Relaxed point defects in Dy2O3 (P-3m1)

Each is one defect in a periodic cell, named by the atoms that it adds and removes. Nearby atoms may have rearranged, and its site needn't be the most stable one. Unless it was free, the lattice is the bulk crystal's, which may come from another functional.

One interstitial Dy atom (Dy55O81, charge +3), relaxed in r2SCAN:
136
Lattice="10.9683 0 -5.8077 -5.4842 9.4989 -5.8077 5.4842 9.4989 5.8077" pbc="T T T"
O 3.879 10.419 -9.902
Dy 5.501 9.476 -8.71
O 5.488 5.48 -7.841
O 2.004 11.505 -7.843
O 8.951 11.513 -7.848
O 3.888 8.569 -7.498
O 7.089 8.563 -7.479
O 5.498 11.357 -7.544
Dy 7.279 4.25 -7.264
Dy 9.005 7.444 -7.291
Dy 1.962 7.478 -7.291
Dy 0.046 10.567 -7.262
Dy 5.507 13.575 -7.284
Dy 9.137 13.679 -7.273
Dy 5.493 7.229 -6.588
Dy 3.541 10.628 -6.618
Dy 7.427 10.641 -6.595
O 9.13 3.272 -5.898
O -1.711 9.463 -5.906
O 9.092 15.753 -5.909
O 5.535 3.255 -5.787
O 10.913 6.248 -5.826
O -0.068 6.418 -5.817
O 0.073 12.578 -5.801
O 10.852 12.66 -5.797
O 5.599 15.831 -5.816
O 7.338 6.208 -5.71
O 3.61 6.286 -5.726
O 1.74 9.529 -5.707
O 9.2 9.498 -5.722
O 3.674 12.717 -5.727
O 7.361 12.743 -5.708
O 5.483 9.526 -5.391
Dy 10.958 2.263 -4.977
Dy -3.526 8.364 -5.036
Dy 9.024 17.863 -5.018
Dy 1.852 5.303 -4.361
Dy 10.93 8.45 -4.365
Dy 3.673 14.745 -4.363
Dy 7.45 2.046 -4.32
Dy 9.171 5.251 -4.347
Dy -0.047 8.427 -4.349
Dy -1.954 11.512 -4.323
Dy 7.32 14.815 -4.342
Dy 10.95 14.921 -4.328
Dy 5.551 5.106 -4.209
Dy 3.64 8.441 -4.179
Dy 7.324 8.451 -4.177
Dy 1.654 11.628 -4.212
Dy 5.475 11.632 -4.165
Dy 9.256 11.743 -4.207
O -3.87 10.402 -4.122
O 10.971 17.139 -4.111
O 5.562 1.098 -3.785
O 10.965 4.034 -3.766
O -0.04 4.29 -3.84
O 5.489 7.284 -3.77
O 12.75 7.32 -3.837
O -2.011 7.494 -3.774
O -1.827 13.625 -3.799
O 12.714 13.759 -3.779
O 3.743 16.888 -3.833
O 7.504 16.979 -3.77
O 7.396 4.126 -3.656
O 3.646 4.197 -3.721
O 9.137 7.35 -3.708
O 1.787 7.406 -3.704
O -0.123 10.529 -3.664
O 3.559 10.605 -3.734
O 7.402 10.62 -3.741
O 10.999 10.555 -3.722
O 1.823 13.736 -3.737
O 5.52 13.753 -3.688
O 9.176 13.832 -3.66
O 3.694 2.09 -2.095
O 12.766 5.164 -2.145
O 1.839 5.297 -2.076
O -1.909 5.365 -2.148
O 10.94 8.441 -2.077
O 12.801 11.649 -2.093
O -0.033 14.742 -2.12
O 3.666 14.759 -2.074
O 5.617 17.965 -2.145
O 5.525 5.21 -1.968
O 9.22 5.236 -2.016
O -0.081 8.399 -2.022
O 3.664 8.438 -1.988
O 7.306 8.455 -1.99
O 1.742 11.609 -1.97
O 5.474 11.609 -1.971
O 9.187 11.674 -1.967
O 7.313 14.867 -2.011
Dy 1.831 1.069 -1.625
Dy -0.066 4.381 -1.592
Dy 12.683 7.251 -1.596
Dy 14.62 10.553 -1.633
Dy 0 16.861 -1.635
Dy 3.844 16.864 -1.596
Dy 3.633 4.194 -1.44
Dy 7.381 4.168 -1.399
Dy 5.489 7.346 -1.392
Dy 9.154 7.345 -1.418
Dy 1.774 7.393 -1.417
Dy -0.089 10.526 -1.401
Dy 11.008 10.548 -1.439
Dy 3.607 10.57 -1.385
Dy 7.35 10.587 -1.387
Dy 1.817 13.751 -1.445
Dy 5.512 13.767 -1.409
Dy 9.154 13.801 -1.399
O 1.858 3.203 -0.077
O 12.738 9.505 -0.076
O 1.819 15.757 -0.077
O 3.665 6.302 0.008
O 7.354 6.332 -0.007
O 1.809 9.47 -0.009
O 5.486 9.492 0.001
O 9.154 9.523 0.01
O 3.608 12.671 0.012
O 7.309 12.693 -0.002
Dy 1.818 5.195 1.401
Dy 5.46 5.23 1.411
Dy 3.619 8.408 1.391
Dy 7.36 8.425 1.395
Dy 11.06 8.47 1.403
Dy 9.189 11.602 1.421
Dy 1.813 11.653 1.422
Dy 5.479 11.653 1.39
Dy 3.585 14.826 1.403
O 5.495 7.389 1.984
O 3.66 10.541 1.983
O 7.304 10.554 1.992
O 3.564 8.38 3.745
O 5.479 11.715 3.737
O 7.411 8.391 3.769
O 5.472 9.495 5.387

One Dy vacancy (Dy27O42, charge -1), loosely relaxed in r2SCAN:
69
Lattice="1.8281 -9.4989 0 -7.3122 -6.3326 -5.8077 9.1403 -3.1663 -5.8077" pbc="T T T"
Dy 3.715 -10.761 -10.302
Dy 1.904 -13.879 -10.147
Dy 0.068 -10.434 -10.066
O 1.854 -11.695 -9.649
O 0.021 -14.757 -9.505
O 3.696 -14.811 -9.45
O -0.037 -8.422 -9.402
O 3.705 -10.357 -8.083
O 7.287 -10.552 -7.955
O 5.2 -7.473 -8.049
O -1.829 -13.701 -7.865
O 1.853 -13.706 -7.818
O 5.546 -13.713 -7.828
O 0.126 -10.565 -7.805
O -1.869 -7.332 -7.763
Dy 3.7 -14.744 -7.277
Dy 1.965 -11.569 -7.294
Dy 5.504 -11.592 -7.299
Dy -3.628 -8.486 -7.271
Dy 7.26 -8.44 -7.253
Dy 5.517 -5.332 -7.256
Dy -3.647 -14.689 -7.182
Dy 0.024 -14.727 -7.225
Dy -1.784 -11.564 -7.227
Dy -0.042 -8.442 -7.242
Dy 3.706 -8.505 -6.892
O 1.845 -7.394 -6.927
O 7.211 -6.429 -5.957
O 3.734 -12.551 -5.887
O -1.76 -9.521 -5.891
O 8.854 -9.414 -5.907
O 8.887 -3.336 -5.947
O -3.363 -12.554 -5.843
O 7.326 -12.551 -5.797
O -5.447 -9.581 -5.803
O 5.484 -9.505 -5.831
O -0.037 -12.7 -5.73
O 1.977 -9.849 -5.733
O -0.223 -6.167 -5.694
O 3.969 -6.2 -5.714
O -3.694 -6.233 -5.644
O -6.507 -5.741 -5.188
Dy -1.777 -13.636 -4.456
Dy 1.823 -7.326 -4.456
Dy 0.075 -10.545 -4.351
Dy -1.834 -7.321 -4.385
Dy -0.029 -4.261 -4.356
Dy 3.752 -4.206 -4.386
Dy -3.643 -10.697 -4.332
Dy 3.658 -10.593 -4.272
Dy 7.397 -10.533 -4.336
Dy 5.541 -7.303 -4.308
O 3.654 -8.417 -3.888
O -3.611 -8.542 -3.815
O 0.04 -8.408 -3.829
O 1.875 -5.257 -3.826
O 1.849 -11.662 -3.661
O -1.736 -11.587 -3.712
O 5.524 -11.595 -3.705
O -1.86 -5.214 -3.686
O 5.591 -5.193 -3.695
O 0.037 -4.288 -2.066
O 3.656 -4.237 -2.085
O 0.031 -10.5 -2.026
O 1.839 -7.367 -2.044
O 3.655 -10.525 -1.919
Dy -0.035 -2.191 -1.457
Dy -0.032 -8.357 -1.437
Dy 1.851 -5.297 -1.418

One Dy vacancy (Dy27O42, charge +1), loosely relaxed in r2SCAN:
69
Lattice="1.8281 -9.4989 0 -7.3122 -6.3326 -5.8077 9.1403 -3.1663 -5.8077" pbc="T T T"
Dy 1.773 -13.853 -10.252
Dy 3.57 -10.744 -10.307
Dy 0.06 -10.461 -10.15
O 1.759 -11.747 -9.57
O 4.082 -16.483 -9.478
O 3.664 -15.079 -9.536
O -0.011 -14.79 -9.48
O -0.174 -8.462 -9.454
O 3.637 -10.399 -8.064
O 5.305 -7.495 -8.088
O 1.995 -7.387 -8.072
O 7.235 -10.563 -7.954
O 1.945 -13.751 -7.915
O 5.477 -13.764 -7.926
O -1.811 -13.751 -7.816
O 0.076 -10.552 -7.819
O -1.898 -7.316 -7.582
Dy 5.452 -11.633 -7.35
Dy 7.283 -8.428 -7.356
Dy 0.09 -14.689 -7.26
Dy -1.804 -11.601 -7.274
Dy 1.881 -11.611 -7.326
Dy -3.659 -8.498 -7.254
Dy -0.005 -8.424 -7.3
Dy 5.48 -5.342 -7.297
Dy -3.699 -14.758 -7.147
Dy 3.7 -14.748 -7.109
Dy 3.724 -8.489 -6.97
O -3.4 -12.551 -5.852
O 3.705 -12.643 -5.886
O 7.249 -12.602 -5.856
O 8.803 -9.375 -5.924
O 7.213 -6.471 -5.923
O 0.237 -6.357 -5.881
O 0.04 -12.692 -5.825
O -1.795 -9.557 -5.805
O 5.391 -9.483 -5.806
O 1.866 -9.34 -5.842
O 3.68 -6.367 -5.822
O 9.153 -3.467 -5.807
O -5.512 -9.659 -5.712
O -4.07 -6.16 -5.525
Dy -1.759 -13.653 -4.503
Dy -3.586 -10.677 -4.41
Dy 0.011 -10.493 -4.377
Dy 7.343 -10.534 -4.401
Dy -1.864 -7.435 -4.385
Dy 0.045 -4.188 -4.365
Dy 3.704 -10.533 -4.268
Dy 1.813 -7.373 -4.296
Dy 5.502 -7.375 -4.286
Dy 3.729 -4.187 -4.349
O -3.675 -8.536 -3.853
O -1.776 -5.295 -3.907
O 1.841 -11.559 -3.796
O 5.536 -5.26 -3.768
O 1.88 -5.247 -3.763
O -1.742 -11.599 -3.738
O 5.524 -11.589 -3.701
O -0.025 -8.404 -3.729
O 3.652 -8.43 -3.7
O -0.038 -10.516 -2.057
O 0.005 -4.211 -2.122
O 3.657 -4.224 -2.069
O 3.672 -10.578 -1.998
O 1.783 -7.377 -1.972
Dy -0.068 -2.084 -1.48
Dy -0.071 -8.397 -1.391
Dy 1.817 -5.277 -1.435

One Dy vacancy (Dy27O42, charge -2, atomic moments summing to 0.9 μB), loosely relaxed in r2SCAN:
69
Lattice="1.8281 -9.4989 0 -7.3122 -6.3326 -5.8077 9.1403 -3.1663 -5.8077" pbc="T T T"
Dy 0.143 -10.456 -10.175
Dy 3.652 -10.534 -10.154
Dy 1.906 -13.809 -10.136
O 0.002 -14.777 -9.559
O 1.866 -11.685 -9.548
O 3.76 -8.496 -9.545
O 0.158 -8.373 -9.435
O 3.805 -14.48 -9.295
O -1.894 -13.778 -7.909
O -0.025 -10.543 -7.903
O 7.319 -10.539 -7.886
O -1.849 -7.414 -7.941
O 5.488 -7.275 -7.856
O 1.713 -13.747 -7.811
O 3.61 -10.572 -7.815
O 1.811 -7.333 -7.474
Dy -1.84 -11.663 -7.36
Dy -3.643 -8.481 -7.383
Dy -0.074 -14.832 -7.259
Dy 3.71 -8.427 -7.348
Dy 7.33 -8.4 -7.277
Dy 3.595 -14.664 -7.189
Dy 1.768 -11.624 -7.244
Dy 5.484 -11.487 -7.213
Dy -0.043 -8.458 -7.237
Dy 5.608 -5.237 -7.147
O 5.548 -13.644 -6.921
O -3.421 -12.432 -5.896
O -5.438 -9.642 -5.905
O -1.875 -9.46 -5.858
O 5.475 -9.433 -5.915
O 8.985 -9.335 -5.902
O -3.705 -6.494 -5.901
O 7.397 -6.337 -5.934
O -0.15 -12.587 -5.804
O 3.332 -12.597 -5.778
O -0.204 -6.307 -5.793
O 7.741 -12.489 -5.713
O 1.729 -9.584 -5.748
O 3.684 -6.601 -5.702
Dy -3.685 -10.563 -4.591
Dy 3.682 -4.275 -4.51
Dy 3.569 -10.644 -4.415
Dy 7.501 -10.549 -4.398
Dy 1.869 -7.463 -4.405
Dy 5.443 -7.485 -4.387
Dy -1.888 -7.376 -4.366
Dy -0.069 -4.244 -4.405
Dy -1.946 -13.564 -4.326
Dy -0.057 -10.524 -4.343
O 5.535 -11.629 -3.998
O 1.835 -5.316 -3.909
O 5.549 -5.3 -3.945
O -0.025 -8.4 -3.772
O -1.956 -5.246 -3.797
O 1.724 -11.631 -3.739
O 3.629 -8.556 -3.723
O -3.674 -8.532 -3.656
O -1.953 -11.45 -3.582
O 3.681 -10.662 -2.17
O 0.041 -4.283 -2.177
O 3.663 -4.239 -2.211
O 0.03 -10.486 -2.071
O 1.892 -7.398 -2.054
Dy 1.849 -5.296 -1.499
Dy -0.006 -2.156 -1.464
Dy 3.623 -8.578 -1.405
Dy 0.036 -8.378 -1.424
O 0.152 -0.313 -0.1

One Dy vacancy (Dy27O42, atomic moments summing to 0.9 μB), loosely relaxed in r2SCAN:
69
Lattice="1.8281 -9.4989 0 -7.3122 -6.3326 -5.8077 9.1403 -3.1663 -5.8077" pbc="T T T"
Dy 0.137 -10.681 -10.295
Dy 3.643 -10.577 -10.168
Dy 1.955 -13.854 -10.073
O 3.775 -8.51 -9.619
O 0.009 -14.742 -9.524
O 1.89 -11.738 -9.507
O 0.791 -8.038 -9.274
O 3.871 -14.49 -9.199
O 1.535 -7.467 -8.258
O -0.081 -10.426 -8.085
O -1.775 -7.483 -8.022
O -1.868 -13.784 -7.92
O 3.583 -10.549 -7.794
O 7.316 -10.543 -7.824
O 5.465 -7.361 -7.796
O 1.72 -13.764 -7.738
Dy 3.595 -8.41 -7.451
Dy -1.837 -11.674 -7.382
Dy -3.651 -8.459 -7.386
Dy -0.055 -14.877 -7.268
Dy 1.721 -11.61 -7.258
Dy 7.355 -8.404 -7.266
Dy 5.439 -11.475 -7.216
Dy 3.633 -14.658 -7.096
Dy 5.573 -5.313 -7.135
Dy -0.15 -8.511 -6.984
O 5.639 -13.593 -6.802
O 3.214 -6.685 -6.043
O -3.389 -12.444 -5.906
O -5.42 -9.628 -5.875
O 1.651 -9.488 -5.863
O -3.635 -6.52 -5.916
O 7.419 -6.331 -5.879
O 3.351 -12.598 -5.798
O -0.155 -12.488 -5.83
O -1.845 -9.466 -5.83
O 5.561 -9.483 -5.816
O 9.017 -9.327 -5.839
O -0.088 -6.43 -5.837
O 7.979 -12.333 -5.457
Dy -3.677 -10.582 -4.576
Dy 3.617 -4.206 -4.465
Dy 3.568 -10.59 -4.421
Dy 7.362 -10.481 -4.442
Dy 5.461 -7.541 -4.392
Dy 1.81 -7.433 -4.367
Dy -0.052 -4.206 -4.388
Dy -1.927 -13.58 -4.342
Dy -0.099 -10.552 -4.262
Dy -1.907 -7.378 -4.286
O 5.437 -5.371 -4.138
O 5.482 -11.6 -3.974
O 1.821 -5.291 -3.869
O 1.732 -11.593 -3.751
O 3.614 -8.503 -3.763
O -1.918 -5.236 -3.82
O -0.05 -8.43 -3.742
O -3.671 -8.547 -3.631
O -1.973 -11.5 -3.541
O 3.685 -10.615 -2.174
O 0.041 -4.268 -2.165
O 3.686 -4.225 -2.186
O -0.017 -10.519 -1.992
O 1.889 -7.392 -2.012
Dy 1.855 -5.286 -1.484
Dy 0.018 -2.15 -1.477
Dy 3.629 -8.54 -1.385
Dy 0.058 -8.387 -1.367
O 0.142 -0.351 -0.07

One Dy vacancy (Dy27O42, charge +3), loosely relaxed in r2SCAN:
69
Lattice="1.8281 -9.4989 0 -7.3122 -6.3326 -5.8077 9.1403 -3.1663 -5.8077" pbc="T T T"
Dy 3.572 -10.745 -10.296
Dy 1.817 -13.856 -10.225
Dy 0.049 -10.555 -10.209
O 4.103 -16.538 -9.769
O 1.752 -11.751 -9.584
O -0.008 -14.752 -9.482
O 0.274 -8.293 -9.45
O 3.662 -15.22 -9.347
O 1.602 -8.003 -8.929
O 3.612 -10.401 -8.066
O 5.282 -7.528 -8.117
O 1.96 -13.741 -7.905
O 7.232 -10.556 -7.882
O 0.015 -10.484 -7.918
O -1.81 -13.762 -7.79
O 5.499 -13.723 -7.83
O -1.818 -7.362 -7.786
Dy 0.104 -14.718 -7.269
Dy -1.812 -11.611 -7.286
Dy 1.818 -11.582 -7.34
Dy 5.406 -11.574 -7.341
Dy -3.637 -8.433 -7.253
Dy 7.304 -8.412 -7.333
Dy 5.469 -5.404 -7.313
Dy -3.708 -14.763 -7.153
Dy 3.702 -14.639 -6.969
Dy -0.105 -8.489 -7.024
Dy 3.734 -8.517 -6.964
O 3.679 -12.599 -5.868
O 8.827 -9.369 -5.867
O 1.816 -9.338 -5.882
O 0.228 -6.413 -5.945
O 3.587 -6.443 -5.938
O 7.199 -6.424 -5.905
O 0.043 -12.654 -5.845
O -3.428 -12.502 -5.844
O -1.757 -9.469 -5.8
O 5.37 -9.454 -5.813
O 9.168 -3.435 -5.793
O -5.485 -9.696 -5.656
O 7.47 -12.5 -5.598
O -3.958 -6.23 -5.566
Dy -1.741 -13.655 -4.53
Dy -3.628 -10.665 -4.351
Dy 7.366 -10.488 -4.352
Dy -0.014 -10.497 -4.287
Dy -1.897 -7.41 -4.29
Dy 1.813 -7.359 -4.274
Dy 5.49 -7.397 -4.265
Dy 0.034 -4.141 -4.32
Dy 3.745 -4.118 -4.305
Dy 3.679 -10.529 -4.249
O -1.762 -5.271 -3.88
O 1.818 -11.535 -3.754
O -3.686 -8.537 -3.797
O 5.492 -5.291 -3.785
O 1.894 -5.216 -3.824
O -1.778 -11.61 -3.73
O 5.523 -11.526 -3.718
O -0.026 -8.388 -3.723
O 3.634 -8.43 -3.697
O 0.024 -4.203 -2.092
O 3.673 -4.164 -2.069
O 3.666 -10.582 -1.98
O -0.072 -10.512 -2.01
O 1.799 -7.348 -1.968
Dy -0.074 -2.078 -1.461
Dy -0.037 -8.378 -1.355
Dy 1.852 -5.254 -1.433

One Dy vacancy (Dy27O42, charge +2, atomic moments summing to 0.9 μB), loosely relaxed in r2SCAN:
69
Lattice="1.8281 -9.4989 0 -7.3122 -6.3326 -5.8077 9.1403 -3.1663 -5.8077" pbc="T T T"
Dy 1.709 -13.803 -10.291
Dy 3.502 -10.728 -10.301
Dy 0.002 -10.349 -10.12
O 3.671 -15.221 -9.6
O 1.648 -11.709 -9.584
O 3.69 -16.592 -9.518
O 0.005 -14.905 -9.437
O -0.312 -8.287 -9.303
O 3.618 -10.408 -8.087
O 5.311 -7.538 -8.119
O 1.992 -7.409 -8.132
O 5.499 -13.757 -8.007
O 2.028 -13.739 -7.977
O 7.247 -10.591 -7.916
O -1.768 -13.775 -7.776
O 0.056 -10.468 -7.83
Dy 5.421 -11.63 -7.448
Dy 7.309 -8.432 -7.445
Dy -1.788 -11.603 -7.275
Dy 1.842 -11.583 -7.348
Dy 5.477 -5.383 -7.316
Dy 0.162 -14.661 -7.246
Dy -3.692 -8.488 -7.195
Dy -3.704 -14.713 -7.124
Dy 3.762 -14.7 -7.08
Dy -0.026 -8.403 -7.136
Dy 3.748 -8.512 -6.964
O -1.965 -7.257 -6.825
O 8.866 -9.335 -5.954
O 0.131 -12.663 -5.89
O 3.8 -12.639 -5.868
O -3.438 -12.545 -5.864
O 1.858 -9.331 -5.887
O 7.215 -6.576 -5.913
O 3.713 -6.371 -5.881
O 0.403 -6.303 -5.881
O 7.324 -12.629 -5.812
O -1.763 -9.73 -5.759
O 5.398 -9.531 -5.837
O 9 -3.409 -5.82
O -5.583 -9.667 -5.725
O -4.361 -6.027 -5.383
Dy 7.319 -10.502 -4.692
Dy -1.75 -13.675 -4.517
Dy -3.52 -10.67 -4.477
Dy 0.032 -10.556 -4.383
Dy -1.847 -7.454 -4.447
Dy 0.105 -4.193 -4.382
Dy 1.855 -7.356 -4.303
Dy 5.541 -7.386 -4.256
Dy 3.759 -4.129 -4.293
Dy 3.759 -10.536 -4.23
O -3.694 -8.507 -3.959
O -1.75 -5.316 -3.995
O 1.901 -11.563 -3.806
O -0.002 -8.429 -3.803
O 5.545 -5.269 -3.761
O -1.741 -11.643 -3.735
O 3.689 -8.428 -3.733
O 1.941 -5.23 -3.749
O 5.636 -11.5 -3.604
O 0.008 -4.214 -2.169
O -0.034 -10.576 -2.098
O 1.781 -7.374 -2.009
O 3.672 -4.198 -2.034
O 3.664 -10.557 -1.946
Dy -0.019 -8.471 -1.478
Dy -0.059 -2.103 -1.487
Dy 1.812 -5.281 -1.433
